Relaxed structures from a DFT study of the reaction Sn (adatom) + Ge (top layer) → Sn (top layer) + Ge (adatom) (incorporation of an adatom) on clean Si(001)-2×1, with its top layer of Ge

They can include metastable forms and reference structures, such as a clean host or a free molecule. Learned potentials proposed many of the starting structures, and made any amorphous part.

A slab (Ge16H32Si96Sn), relaxed in r2SCAN+rVV10 with the first 64 atoms held:
145
Lattice="15.3748 0 0 0 15.3748 0 0 0 25" pbc="T T F"
H 1.922 0.789 6
H 5.766 0.789 6
H 9.609 0.789 6
H 13.453 0.789 6
H 1.922 3.055 6
H 5.766 3.055 6
H 9.609 3.055 6
H 13.453 3.055 6
H 1.922 4.633 6
H 5.766 4.633 6
H 9.609 4.633 6
H 13.453 4.633 6
H 1.922 6.899 6
H 5.766 6.899 6
H 9.609 6.899 6
H 13.453 6.899 6
H 1.922 8.476 6
H 5.766 8.476 6
H 9.609 8.476 6
H 13.453 8.476 6
H 1.922 10.742 6
H 5.766 10.742 6
H 9.609 10.742 6
H 13.453 10.742 6
H 1.922 12.32 6
H 5.766 12.32 6
H 9.609 12.32 6
H 13.453 12.32 6
H 1.922 14.586 6
H 5.766 14.586 6
H 9.609 14.586 6
H 13.453 14.586 6
Si 1.922 1.922 6.968
Si 5.766 1.922 6.968
Si 9.609 1.922 6.968
Si 13.453 1.922 6.968
Si 1.922 5.766 6.968
Si 5.766 5.766 6.968
Si 9.609 5.766 6.968
Si 13.453 5.766 6.968
Si 1.922 9.609 6.968
Si 5.766 9.609 6.968
Si 9.609 9.609 6.968
Si 13.453 9.609 6.968
Si 1.922 13.453 6.968
Si 5.766 13.453 6.968
Si 9.609 13.453 6.968
Si 13.453 13.453 6.968
Si 0 1.922 8.327
Si 3.844 1.922 8.327
Si 7.687 1.922 8.327
Si 11.531 1.922 8.327
Si 0 5.766 8.327
Si 3.844 5.766 8.327
Si 7.687 5.766 8.327
Si 11.531 5.766 8.327
Si 0 9.609 8.327
Si 3.844 9.609 8.327
Si 7.687 9.609 8.327
Si 11.531 9.609 8.327
Si 0 13.453 8.327
Si 3.844 13.453 8.327
Si 7.687 13.453 8.327
Si 11.531 13.453 8.327
Si 3.856 0.003 9.686
Si 7.633 0 9.686
Si 11.544 0 9.683
Si 15.332 0.005 9.693
Si 3.884 3.841 9.676
Si 7.695 3.835 9.67
Si 11.577 3.842 9.683
Si 15.36 3.84 9.679
Si 3.855 7.687 9.684
Si 7.648 7.694 9.675
Si 11.543 7.69 9.676
Si 15.324 7.689 9.683
Si 3.886 11.532 9.69
Si 7.666 11.525 9.698
Si 11.575 11.532 9.688
Si 15.371 11.532 9.69
Si 1.909 0.016 10.987
Si 1.937 3.866 10.968
Si 9.635 3.855 10.978
Si 1.895 7.712 10.97
Si 9.591 7.691 10.962
Si 1.949 11.523 10.992
Si 9.628 11.514 10.981
Si 9.584 15.371 10.962
Si 5.802 3.809 11.064
Si 13.475 3.841 11.107
Si 5.756 7.706 11.094
Si 13.422 7.701 11.105
Si 5.771 11.512 11.134
Si 13.478 11.539 11.111
Si 5.735 15.363 11.124
Si 13.428 15.373 11.119
Si 9.615 1.92 12.3
Si 1.945 1.96 12.323
Si 1.862 5.788 12.299
Si 9.599 5.787 12.311
Si 1.952 9.603 12.342
Si 9.608 9.586 12.327
Si 9.608 13.45 12.302
Si 1.925 13.462 12.316
Si 5.807 5.737 12.392
Si 5.788 1.919 12.51
Si 13.448 1.922 12.509
Si 13.423 5.77 12.477
Si 5.727 9.594 12.549
Si 13.463 9.623 12.501
Si 5.763 13.441 12.522
Si 13.459 13.455 12.519
Si 3.807 5.698 13.591
Si 0.072 1.797 13.788
Si 7.768 1.757 13.798
Si 3.81 2.011 13.819
Si 11.46 2.055 13.798
Si 11.457 5.659 13.78
Si 7.722 5.841 13.768
Si 0.009 5.962 13.776
Si 0.073 9.484 13.786
Si 7.736 9.507 13.794
Si 11.481 9.737 13.792
Si 3.776 13.288 13.813
Si 11.46 13.33 13.791
Si 0.078 13.581 13.805
Si 7.757 13.589 13.797
Si 3.738 9.608 13.872
Ge 10.598 0.003 14.606
Ge 8.617 3.813 14.564
Ge 0.795 3.898 14.58
Ge 0.946 11.524 14.609
Ge 8.625 11.543 14.58
Ge 2.911 15.332 14.639
Ge 10.68 7.7 14.671
Ge 2.997 7.611 15.064
Ge 3.209 3.911 15.22
Ge 0.522 0.01 15.414
Ge 10.992 3.861 15.391
Ge 0.466 7.699 15.414
Ge 3.317 11.486 15.411
Ge 11.003 11.533 15.396
Ge 8.216 15.362 15.421
Sn 8.124 7.659 15.675
Ge 4.592 5.952 15.945

A slab (Ge16H32Si96Sn), relaxed in r2SCAN+rVV10 with the first 64 atoms held:
145
Lattice="15.3748 0 0 0 15.3748 0 0 0 25" pbc="T T F"
H 1.922 0.789 6
H 5.766 0.789 6
H 9.609 0.789 6
H 13.453 0.789 6
H 1.922 3.055 6
H 5.766 3.055 6
H 9.609 3.055 6
H 13.453 3.055 6
H 1.922 4.633 6
H 5.766 4.633 6
H 9.609 4.633 6
H 13.453 4.633 6
H 1.922 6.899 6
H 5.766 6.899 6
H 9.609 6.899 6
H 13.453 6.899 6
H 1.922 8.476 6
H 5.766 8.476 6
H 9.609 8.476 6
H 13.453 8.476 6
H 1.922 10.742 6
H 5.766 10.742 6
H 9.609 10.742 6
H 13.453 10.742 6
H 1.922 12.32 6
H 5.766 12.32 6
H 9.609 12.32 6
H 13.453 12.32 6
H 1.922 14.586 6
H 5.766 14.586 6
H 9.609 14.586 6
H 13.453 14.586 6
Si 1.922 1.922 6.968
Si 5.766 1.922 6.968
Si 9.609 1.922 6.968
Si 13.453 1.922 6.968
Si 1.922 5.766 6.968
Si 5.766 5.766 6.968
Si 9.609 5.766 6.968
Si 13.453 5.766 6.968
Si 1.922 9.609 6.968
Si 5.766 9.609 6.968
Si 9.609 9.609 6.968
Si 13.453 9.609 6.968
Si 1.922 13.453 6.968
Si 5.766 13.453 6.968
Si 9.609 13.453 6.968
Si 13.453 13.453 6.968
Si 0 1.922 8.327
Si 3.844 1.922 8.327
Si 7.687 1.922 8.327
Si 11.531 1.922 8.327
Si 0 5.766 8.327
Si 3.844 5.766 8.327
Si 7.687 5.766 8.327
Si 11.531 5.766 8.327
Si 0 9.609 8.327
Si 3.844 9.609 8.327
Si 7.687 9.609 8.327
Si 11.531 9.609 8.327
Si 0 13.453 8.327
Si 3.844 13.453 8.327
Si 7.687 13.453 8.327
Si 11.531 13.453 8.327
Si 3.857 0 9.683
Si 7.644 0.005 9.693
Si 11.543 0.003 9.689
Si 15.323 0 9.686
Si 0 3.835 9.667
Si 3.889 3.839 9.676
Si 7.67 3.841 9.681
Si 11.568 3.844 9.682
Si 3.857 7.691 9.679
Si 7.637 7.689 9.686
Si 11.542 7.687 9.681
Si 15.335 7.694 9.671
Si 3.893 11.534 9.682
Si 7.688 11.529 9.697
Si 11.573 11.53 9.695
Si 15.352 11.528 9.692
Si 1.9 -0.001 10.964
Si 9.593 0.016 10.99
Si 1.945 3.843 10.963
Si 9.618 3.87 10.976
Si 1.901 7.693 10.959
Si 9.588 7.714 10.97
Si 1.943 11.531 10.963
Si 9.639 11.51 11.009
Si 5.78 3.835 11.103
Si 13.489 3.816 11.073
Si 5.735 7.698 11.112
Si 13.443 7.709 11.088
Si 5.788 11.538 11.111
Si 13.465 11.513 11.136
Si 5.74 15.372 11.119
Si 13.426 15.363 11.125
Si 1.928 1.921 12.299
Si 9.625 1.962 12.331
Si 1.906 5.77 12.29
Si 9.537 5.798 12.302
Si 1.921 9.609 12.303
Si 1.923 13.452 12.3
Si 9.612 13.461 12.323
Si 13.495 5.752 12.4
Si 9.647 9.584 12.365
Si 5.759 1.919 12.512
Si 13.477 1.92 12.51
Si 5.718 5.759 12.475
Si 5.766 9.625 12.506
Si 13.428 9.591 12.548
Si 13.453 13.441 12.523
Si 5.77 13.455 12.519
Si 11.484 5.708 13.586
Si 0.084 1.78 13.793
Si 7.751 1.773 13.803
Si 11.499 2.003 13.816
Si 3.769 2.053 13.798
Si 3.747 5.64 13.778
Si 0.046 5.885 13.77
Si 7.678 5.911 13.769
Si 0.067 9.467 13.79
Si 7.751 9.528 13.789
Si 3.774 9.742 13.79
Si 3.772 13.324 13.792
Si 11.468 13.288 13.818
Si 0.077 13.568 13.793
Si 7.759 13.601 13.812
Si 11.452 9.601 13.881
Ge 0.916 3.844 14.593
Ge 8.492 3.867 14.567
Ge 2.903 7.692 14.599
Ge 0.933 11.514 14.604
Ge 8.64 11.555 14.592
Ge 10.602 15.328 14.646
Ge 2.912 15.373 14.605
Ge 10.83 7.602 15.12
Ge 10.914 3.907 15.213
Ge 8.213 0.005 15.431
Ge 3.301 3.855 15.403
Ge 0.503 7.667 15.394
Ge 3.317 11.53 15.405
Ge 11.007 11.483 15.412
Ge 0.529 15.362 15.41
Sn 8.13 7.69 15.676
Ge 12.41 5.879 15.909

A slab (Ge16H32Si96Sn), relaxed in r2SCAN+rVV10 with the first 64 atoms held:
145
Lattice="15.3748 0 0 0 15.3748 0 0 0 25" pbc="T T F"
H 1.922 0.789 6
H 5.766 0.789 6
H 9.609 0.789 6
H 13.453 0.789 6
H 1.922 3.055 6
H 5.766 3.055 6
H 9.609 3.055 6
H 13.453 3.055 6
H 1.922 4.633 6
H 5.766 4.633 6
H 9.609 4.633 6
H 13.453 4.633 6
H 1.922 6.899 6
H 5.766 6.899 6
H 9.609 6.899 6
H 13.453 6.899 6
H 1.922 8.476 6
H 5.766 8.476 6
H 9.609 8.476 6
H 13.453 8.476 6
H 1.922 10.742 6
H 5.766 10.742 6
H 9.609 10.742 6
H 13.453 10.742 6
H 1.922 12.32 6
H 5.766 12.32 6
H 9.609 12.32 6
H 13.453 12.32 6
H 1.922 14.586 6
H 5.766 14.586 6
H 9.609 14.586 6
H 13.453 14.586 6
Si 1.922 1.922 6.968
Si 5.766 1.922 6.968
Si 9.609 1.922 6.968
Si 13.453 1.922 6.968
Si 1.922 5.766 6.968
Si 5.766 5.766 6.968
Si 9.609 5.766 6.968
Si 13.453 5.766 6.968
Si 1.922 9.609 6.968
Si 5.766 9.609 6.968
Si 9.609 9.609 6.968
Si 13.453 9.609 6.968
Si 1.922 13.453 6.968
Si 5.766 13.453 6.968
Si 9.609 13.453 6.968
Si 13.453 13.453 6.968
Si 0 1.922 8.327
Si 3.844 1.922 8.327
Si 7.687 1.922 8.327
Si 11.531 1.922 8.327
Si 0 5.766 8.327
Si 3.844 5.766 8.327
Si 7.687 5.766 8.327
Si 11.531 5.766 8.327
Si 0 9.609 8.327
Si 3.844 9.609 8.327
Si 7.687 9.609 8.327
Si 11.531 9.609 8.327
Si 0 13.453 8.327
Si 3.844 13.453 8.327
Si 7.687 13.453 8.327
Si 11.531 13.453 8.327
Si 3.893 0 9.685
Si 15.36 0 9.682
Si 3.868 3.848 9.692
Si 7.646 3.846 9.694
Si 11.538 3.844 9.691
Si 15.329 3.842 9.682
Si 3.89 7.681 9.675
Si 7.684 7.688 9.687
Si 11.579 7.687 9.692
Si 15.365 7.684 9.678
Si 3.838 11.541 9.665
Si 7.65 11.529 9.683
Si 11.544 11.531 9.683
Si 15.325 11.533 9.678
Si 7.672 15.372 9.686
Si 11.575 15.371 9.69
Si 1.943 0.003 10.963
Si 1.903 3.847 10.964
Si 9.588 3.855 10.996
Si 1.947 7.685 10.959
Si 9.635 7.669 10.991
Si 1.895 11.533 10.963
Si 9.596 11.494 10.982
Si 9.623 15.359 10.98
Si 5.789 0.012 11.121
Si 13.477 0.001 11.117
Si 13.434 3.835 11.11
Si 5.754 3.864 11.135
Si 5.784 7.67 11.096
Si 13.487 7.676 11.11
Si 13.433 11.533 11.106
Si 5.723 11.561 11.068
Si 1.921 1.924 12.299
Si 9.609 1.911 12.312
Si 1.928 5.768 12.304
Si 1.931 9.608 12.292
Si 9.655 9.585 12.347
Si 9.594 13.415 12.312
Si 1.913 13.455 12.299
Si 9.586 5.771 12.356
Si 5.713 9.634 12.402
Si 5.763 1.933 12.518
Si 13.45 1.919 12.516
Si 13.457 5.75 12.504
Si 13.488 9.607 12.485
Si 5.738 13.455 12.505
Si 13.459 13.452 12.505
Si 5.795 5.784 12.553
Si 7.694 9.745 13.628
Si 3.767 1.805 13.793
Si 11.456 1.79 13.802
Si 0.071 2.05 13.791
Si 7.752 2.079 13.803
Si 0.074 5.634 13.79
Si 3.78 5.907 13.794
Si 11.48 5.886 13.797
Si 11.542 9.404 13.807
Si 3.79 9.49 13.772
Si 0.09 9.73 13.78
Si 0.071 13.319 13.797
Si 7.726 13.399 13.795
Si 3.757 13.592 13.793
Si 11.46 13.568 13.779
Si 7.782 5.704 13.866
Ge 0.929 -0.001 14.602
Ge 8.628 0.057 14.62
Ge 10.588 3.845 14.611
Ge 2.912 3.859 14.603
Ge 0.943 7.681 14.601
Ge 2.921 11.53 14.594
Ge 10.75 11.474 14.597
Ge 8.34 11.547 15.217
Sn 8.595 7.749 15.304
Ge 3.312 0.01 15.408
Ge 0.528 3.844 15.403
Ge 8.21 3.852 15.415
Ge 3.341 7.707 15.399
Ge 0.536 11.518 15.403
Ge 11.01 15.359 15.412
Ge 11.322 7.654 15.472
Ge 6.858 9.639 15.974

A slab (Ge16H32Si96Sn), relaxed in r2SCAN+rVV10 with the first 64 atoms held:
145
Lattice="15.3748 0 0 0 15.3748 0 0 0 25" pbc="T T F"
H 1.922 0.789 6
H 5.766 0.789 6
H 9.609 0.789 6
H 13.453 0.789 6
H 1.922 3.055 6
H 5.766 3.055 6
H 9.609 3.055 6
H 13.453 3.055 6
H 1.922 4.633 6
H 5.766 4.633 6
H 9.609 4.633 6
H 13.453 4.633 6
H 1.922 6.899 6
H 5.766 6.899 6
H 9.609 6.899 6
H 13.453 6.899 6
H 1.922 8.476 6
H 5.766 8.476 6
H 9.609 8.476 6
H 13.453 8.476 6
H 1.922 10.742 6
H 5.766 10.742 6
H 9.609 10.742 6
H 13.453 10.742 6
H 1.922 12.32 6
H 5.766 12.32 6
H 9.609 12.32 6
H 13.453 12.32 6
H 1.922 14.586 6
H 5.766 14.586 6
H 9.609 14.586 6
H 13.453 14.586 6
Si 1.922 1.922 6.968
Si 5.766 1.922 6.968
Si 9.609 1.922 6.968
Si 13.453 1.922 6.968
Si 1.922 5.766 6.968
Si 5.766 5.766 6.968
Si 9.609 5.766 6.968
Si 13.453 5.766 6.968
Si 1.922 9.609 6.968
Si 5.766 9.609 6.968
Si 9.609 9.609 6.968
Si 13.453 9.609 6.968
Si 1.922 13.453 6.968
Si 5.766 13.453 6.968
Si 9.609 13.453 6.968
Si 13.453 13.453 6.968
Si 0 1.922 8.327
Si 3.844 1.922 8.327
Si 7.687 1.922 8.327
Si 11.531 1.922 8.327
Si 0 5.766 8.327
Si 3.844 5.766 8.327
Si 7.687 5.766 8.327
Si 11.531 5.766 8.327
Si 0 9.609 8.327
Si 3.844 9.609 8.327
Si 7.687 9.609 8.327
Si 11.531 9.609 8.327
Si 0 13.453 8.327
Si 3.844 13.453 8.327
Si 7.687 13.453 8.327
Si 11.531 13.453 8.327
Si 3.891 -0.002 9.681
Si 7.679 0 9.687
Si 11.577 0 9.689
Si 15.354 0.003 9.693
Si 3.856 3.842 9.68
Si 7.633 3.841 9.681
Si 11.537 3.845 9.681
Si 15.333 3.839 9.674
Si 3.899 7.689 9.686
Si 7.661 7.69 9.678
Si 11.562 7.685 9.686
Si 15.369 7.692 9.677
Si 3.87 11.528 9.688
Si 7.647 11.529 9.692
Si 11.545 11.532 9.684
Si 15.332 11.533 9.684
Si 1.944 0.002 10.965
Si 9.634 0.007 10.98
Si 1.9 3.841 10.962
Si 9.581 3.846 10.966
Si 1.947 7.691 10.963
Si 9.608 7.682 10.968
Si 1.908 11.532 10.962
Si 9.599 11.525 10.981
Si 13.464 0.013 11.136
Si 5.736 3.838 11.113
Si 13.437 3.829 11.092
Si 5.788 7.685 11.13
Si 13.476 7.703 11.092
Si 5.755 11.516 11.133
Si 13.432 11.549 11.113
Si 5.786 15.366 11.11
Si 1.921 1.924 12.305
Si 9.619 1.936 12.308
Si 1.918 5.766 12.293
Si 9.452 5.762 12.29
Si 1.941 9.612 12.301
Si 9.575 9.593 12.307
Si 1.924 13.453 12.299
Si 9.604 13.453 12.317
Si 13.51 5.766 12.445
Si 5.764 1.91 12.495
Si 13.439 1.943 12.539
Si 5.771 5.749 12.51
Si 5.815 9.598 12.546
Si 13.497 9.619 12.497
Si 5.769 13.449 12.513
Si 13.449 13.46 12.53
Si 11.437 5.803 13.551
Si 11.485 9.649 13.745
Si 3.777 1.788 13.792
Si 11.431 1.853 13.82
Si 7.757 2.033 13.766
Si 0.071 2.059 13.798
Si 0.079 5.639 13.797
Si 7.712 5.685 13.849
Si 3.77 5.887 13.775
Si 3.796 9.474 13.791
Si 7.816 9.63 13.844
Si 0.097 9.749 13.799
Si 0.078 13.329 13.793
Si 7.753 13.326 13.809
Si 3.773 13.577 13.789
Si 11.454 13.627 13.815
Ge 0.937 0.007 14.603
Ge 8.619 0.001 14.588
Ge 2.915 3.839 14.601
Ge 0.946 7.692 14.604
Ge 2.924 11.522 14.602
Ge 10.508 11.624 14.665
Ge 10.584 3.892 14.82
Ge 10.658 7.7 14.833
Ge 10.994 0.046 15.422
Ge 0.527 3.846 15.412
Ge 8.073 3.832 15.395
Ge 3.332 7.677 15.397
Ge 0.539 11.541 15.413
Ge 8.136 11.507 15.398
Ge 3.319 15.37 15.403
Sn 7.968 7.619 15.63
Ge 11.461 5.795 16.171

A slab (Ge16H32Si96Sn), relaxed in r2SCAN+rVV10 with the first 64 atoms held:
145
Lattice="15.3748 0 0 0 15.3748 0 0 0 25" pbc="T T F"
H 1.922 0.789 6
H 5.766 0.789 6
H 9.609 0.789 6
H 13.453 0.789 6
H 1.922 3.055 6
H 5.766 3.055 6
H 9.609 3.055 6
H 13.453 3.055 6
H 1.922 4.633 6
H 5.766 4.633 6
H 9.609 4.633 6
H 13.453 4.633 6
H 1.922 6.899 6
H 5.766 6.899 6
H 9.609 6.899 6
H 13.453 6.899 6
H 1.922 8.476 6
H 5.766 8.476 6
H 9.609 8.476 6
H 13.453 8.476 6
H 1.922 10.742 6
H 5.766 10.742 6
H 9.609 10.742 6
H 13.453 10.742 6
H 1.922 12.32 6
H 5.766 12.32 6
H 9.609 12.32 6
H 13.453 12.32 6
H 1.922 14.586 6
H 5.766 14.586 6
H 9.609 14.586 6
H 13.453 14.586 6
Si 1.922 1.922 6.968
Si 5.766 1.922 6.968
Si 9.609 1.922 6.968
Si 13.453 1.922 6.968
Si 1.922 5.766 6.968
Si 5.766 5.766 6.968
Si 9.609 5.766 6.968
Si 13.453 5.766 6.968
Si 1.922 9.609 6.968
Si 5.766 9.609 6.968
Si 9.609 9.609 6.968
Si 13.453 9.609 6.968
Si 1.922 13.453 6.968
Si 5.766 13.453 6.968
Si 9.609 13.453 6.968
Si 13.453 13.453 6.968
Si 0 1.922 8.327
Si 3.844 1.922 8.327
Si 7.687 1.922 8.327
Si 11.531 1.922 8.327
Si 0 5.766 8.327
Si 3.844 5.766 8.327
Si 7.687 5.766 8.327
Si 11.531 5.766 8.327
Si 0 9.609 8.327
Si 3.844 9.609 8.327
Si 7.687 9.609 8.327
Si 11.531 9.609 8.327
Si 0 13.453 8.327
Si 3.844 13.453 8.327
Si 7.687 13.453 8.327
Si 11.531 13.453 8.327
Si 3.891 0.001 9.681
Si 7.678 0 9.688
Si 11.577 -0.001 9.689
Si 3.87 3.846 9.688
Si 7.647 3.846 9.692
Si 11.545 3.842 9.685
Si 15.333 3.842 9.684
Si 3.899 7.686 9.686
Si 7.661 7.685 9.678
Si 11.563 7.689 9.686
Si 15.369 7.682 9.677
Si 3.856 11.533 9.68
Si 7.633 11.533 9.682
Si 11.537 11.53 9.681
Si 15.333 11.536 9.674
Si 15.353 15.371 9.693
Si 1.908 3.843 10.963
Si 9.598 3.849 10.981
Si 1.948 7.685 10.963
Si 9.608 7.692 10.967
Si 1.9 11.534 10.962
Si 9.581 11.528 10.966
Si 1.943 15.373 10.965
Si 9.634 15.368 10.981
Si 5.785 0.01 11.111
Si 13.433 3.825 11.113
Si 5.755 3.86 11.134
Si 5.788 7.691 11.13
Si 13.477 7.671 11.092
Si 5.735 11.538 11.113
Si 13.437 11.546 11.092
Si 13.464 15.361 11.136
Si 1.923 1.922 12.299
Si 9.604 1.921 12.318
Si 1.942 5.764 12.302
Si 9.575 5.781 12.306
Si 1.917 9.61 12.292
Si 9.452 9.611 12.29
Si 9.618 13.438 12.308
Si 1.92 13.451 12.306
Si 13.509 9.608 12.444
Si 5.769 1.927 12.513
Si 13.448 1.913 12.529
Si 5.815 5.779 12.546
Si 13.498 5.755 12.497
Si 5.771 9.626 12.509
Si 13.438 13.43 12.54
Si 5.763 13.466 12.497
Si 11.437 9.57 13.552
Si 11.485 5.723 13.742
Si 11.456 1.745 13.816
Si 3.773 1.802 13.788
Si 0.078 2.041 13.792
Si 7.752 2.051 13.81
Si 0.098 5.62 13.801
Si 7.817 5.747 13.842
Si 3.797 5.906 13.793
Si 3.77 9.493 13.773
Si 0.078 9.731 13.796
Si 7.712 9.689 13.848
Si 0.07 13.311 13.8
Si 7.757 13.345 13.766
Si 11.429 13.518 13.821
Si 3.776 13.592 13.793
Ge 8.618 0.002 14.589
Ge 2.924 3.857 14.603
Ge 0.947 7.679 14.604
Ge 2.913 11.54 14.602
Ge 0.936 15.363 14.603
Ge 10.509 3.748 14.663
Ge 10.658 7.672 14.833
Ge 10.579 11.48 14.821
Ge 3.319 0.009 15.403
Ge 0.54 3.828 15.413
Ge 8.137 3.87 15.397
Ge 3.332 7.704 15.398
Ge 0.525 11.523 15.412
Ge 8.069 11.544 15.393
Ge 10.993 15.326 15.422
Sn 7.97 7.758 15.63
Ge 11.462 9.578 16.17

A slab (Ge16H32Si96Sn), relaxed in r2SCAN+rVV10 with the first 64 atoms held:
145
Lattice="15.3748 0 0 0 15.3748 0 0 0 25" pbc="T T F"
H 1.922 0.789 6
H 5.766 0.789 6
H 9.609 0.789 6
H 13.453 0.789 6
H 1.922 3.055 6
H 5.766 3.055 6
H 9.609 3.055 6
H 13.453 3.055 6
H 1.922 4.633 6
H 5.766 4.633 6
H 9.609 4.633 6
H 13.453 4.633 6
H 1.922 6.899 6
H 5.766 6.899 6
H 9.609 6.899 6
H 13.453 6.899 6
H 1.922 8.476 6
H 5.766 8.476 6
H 9.609 8.476 6
H 13.453 8.476 6
H 1.922 10.742 6
H 5.766 10.742 6
H 9.609 10.742 6
H 13.453 10.742 6
H 1.922 12.32 6
H 5.766 12.32 6
H 9.609 12.32 6
H 13.453 12.32 6
H 1.922 14.586 6
H 5.766 14.586 6
H 9.609 14.586 6
H 13.453 14.586 6
Si 1.922 1.922 6.968
Si 5.766 1.922 6.968
Si 9.609 1.922 6.968
Si 13.453 1.922 6.968
Si 1.922 5.766 6.968
Si 5.766 5.766 6.968
Si 9.609 5.766 6.968
Si 13.453 5.766 6.968
Si 1.922 9.609 6.968
Si 5.766 9.609 6.968
Si 9.609 9.609 6.968
Si 13.453 9.609 6.968
Si 1.922 13.453 6.968
Si 5.766 13.453 6.968
Si 9.609 13.453 6.968
Si 13.453 13.453 6.968
Si 0 1.922 8.327
Si 3.844 1.922 8.327
Si 7.687 1.922 8.327
Si 11.531 1.922 8.327
Si 0 5.766 8.327
Si 3.844 5.766 8.327
Si 7.687 5.766 8.327
Si 11.531 5.766 8.327
Si 0 9.609 8.327
Si 3.844 9.609 8.327
Si 7.687 9.609 8.327
Si 11.531 9.609 8.327
Si 0 13.453 8.327
Si 3.844 13.453 8.327
Si 7.687 13.453 8.327
Si 11.531 13.453 8.327
Si 7.673 0 9.682
Si 11.584 0 9.684
Si 3.847 3.843 9.69
Si 7.642 3.844 9.687
Si 11.558 3.848 9.693
Si 15.332 3.844 9.69
Si 3.9 7.686 9.689
Si 7.678 7.684 9.68
Si 11.566 7.68 9.68
Si 15.365 7.688 9.684
Si 3.857 11.534 9.679
Si 7.641 11.532 9.683
Si 11.53 11.54 9.665
Si 15.334 11.532 9.677
Si 3.883 15.37 9.691
Si 15.36 15.372 9.688
Si 9.633 0.002 10.959
Si 9.597 3.849 10.968
Si 1.895 3.854 10.992
Si 1.95 7.663 10.972
Si 9.623 7.682 10.976
Si 1.906 11.509 10.969
Si 9.591 11.528 10.967
Si 1.933 15.36 10.987
Si 5.785 0.002 11.114
Si 13.48 0.012 11.125
Si 5.738 3.837 11.111
Si 13.447 3.864 11.135
Si 5.805 7.674 11.117
Si 13.463 7.669 11.092
Si 5.742 11.533 11.107
Si 13.416 11.564 11.066
Si 1.916 1.914 12.315
Si 9.611 1.922 12.295
Si 1.889 5.772 12.343
Si 9.604 5.762 12.324
Si 1.979 9.587 12.301
Si 9.614 9.61 12.309
Si 1.896 13.415 12.323
Si 9.604 13.456 12.294
Si 13.406 9.634 12.394
Si 5.756 1.918 12.514
Si 13.454 1.935 12.521
Si 5.756 5.747 12.513
Si 13.485 5.784 12.55
Si 5.798 9.611 12.489
Si 5.767 13.456 12.505
Si 13.429 13.453 12.509
Si 0.033 9.674 13.593
Si 3.763 1.795 13.804
Si 11.455 1.811 13.79
Si 7.758 2.028 13.778
Si 0.065 2.086 13.811
Si 7.742 5.542 13.788
Si 3.767 5.891 13.791
Si 11.479 5.912 13.807
Si 3.832 9.417 13.78
Si 11.493 9.492 13.781
Si 7.767 9.814 13.776
Si 7.759 13.34 13.786
Si 0.031 13.362 13.818
Si 3.77 13.579 13.787
Si 11.446 13.593 13.792
Si 0.101 5.767 13.873
Ge 0.928 0.041 14.637
Ge 8.626 -0.001 14.584
Ge 2.893 3.85 14.611
Ge 10.59 3.861 14.606
Ge 3.044 11.48 14.583
Ge 10.601 11.535 14.595
Sn 8.684 7.677 14.822
Ge 0.835 7.763 15.068
Ge 0.629 11.462 15.222
Ge 11.003 0.014 15.405
Ge 8.207 3.783 15.408
Ge 0.522 3.888 15.41
Ge 3.368 7.678 15.416
Ge 8.216 11.575 15.405
Ge 3.317 15.367 15.411
Ge 11.318 7.715 15.467
Ge 14.61 9.423 15.945
